Relaxed structures: InOBr on WS2

In the stack, the two sheets are strained by up to about 3% to share a cell.

The stack (Br18In18O18S32W16), relaxed in r2SCAN+rVV10:
102
Lattice="10.9462 0 0 0 12.4396 0 0 0 26.4539" pbc="T T F"
S 3.65 0 6.991
S 9.126 0 6.981
S 0.916 1.553 6.989
S 6.383 1.553 6.985
S 3.648 3.11 6.989
S 9.124 3.111 6.982
S 0.916 4.667 6.989
S 6.386 4.667 6.985
S 3.647 6.22 6.989
S 9.125 6.22 6.983
S 0.916 7.773 6.989
S 6.386 7.773 6.985
S 3.649 9.33 6.99
S 9.125 9.329 6.981
S 0.917 10.887 6.989
S 6.382 10.887 6.985
W 5.471 0 8.567
W 10.944 0 8.565
W 2.733 1.555 8.568
W 8.205 1.556 8.556
W 5.47 3.11 8.562
W 10.943 3.109 8.561
W 2.733 4.666 8.569
W 8.209 4.666 8.559
W 5.468 6.22 8.562
W 10.94 6.22 8.563
W 2.733 7.774 8.569
W 8.208 7.774 8.559
W 5.471 9.33 8.563
W 10.944 9.331 8.562
W 2.733 10.885 8.568
W 8.204 10.885 8.555
S 3.653 0 10.144
S 0.911 1.557 10.145
S 6.39 1.559 10.14
S 3.654 3.11 10.146
S 9.122 3.105 10.134
S 0.908 4.665 10.139
S 6.392 4.666 10.13
S 3.651 6.22 10.149
S 9.122 6.221 10.142
S 0.909 7.775 10.14
S 6.392 7.773 10.133
S 3.654 9.33 10.145
S 9.121 9.335 10.13
S 0.911 10.883 10.146
S 6.39 10.882 10.142
S 9.119 12.438 10.126
Br 2.134 0.17 13.567
Br 5.781 0.168 13.569
Br 9.436 0.172 13.584
Br 2.139 4.316 13.569
Br 5.777 4.312 13.578
Br 9.434 4.322 13.572
Br 2.137 8.464 13.569
Br 5.778 8.47 13.576
Br 9.435 8.456 13.576
In 0.313 0.171 15.532
In 3.959 0.17 15.528
In 7.608 0.17 15.533
In 0.31 4.317 15.531
In 3.957 4.316 15.532
In 7.607 4.317 15.533
In 0.31 8.461 15.531
In 3.956 8.463 15.531
In 7.606 8.462 15.533
O 0.312 2.244 16.164
O 3.96 2.242 16.165
O 7.609 2.244 16.164
O 0.31 6.389 16.167
O 3.958 6.39 16.166
O 7.607 6.389 16.165
O 0.311 10.536 16.165
O 3.959 10.537 16.166
O 7.609 10.536 16.165
O 2.134 0.17 16.834
O 5.784 0.17 16.833
O 9.432 0.17 16.837
O 2.134 4.316 16.835
O 5.783 4.316 16.837
O 9.431 4.316 16.835
O 2.133 8.463 16.835
O 5.783 8.463 16.836
O 9.431 8.463 16.836
In 2.136 2.241 17.47
In 5.784 2.242 17.47
In 9.434 2.241 17.47
In 2.134 6.389 17.471
In 5.781 6.389 17.471
In 9.431 6.389 17.471
In 2.134 10.537 17.469
In 5.783 10.536 17.47
In 9.432 10.537 17.47
Br 0.311 2.242 19.426
Br 3.959 2.242 19.426
Br 7.608 2.243 19.426
Br 0.309 6.39 19.426
Br 3.958 6.39 19.426
Br 7.607 6.39 19.425
Br 0.31 10.536 19.425
Br 3.959 10.536 19.425
Br 7.607 10.536 19.425
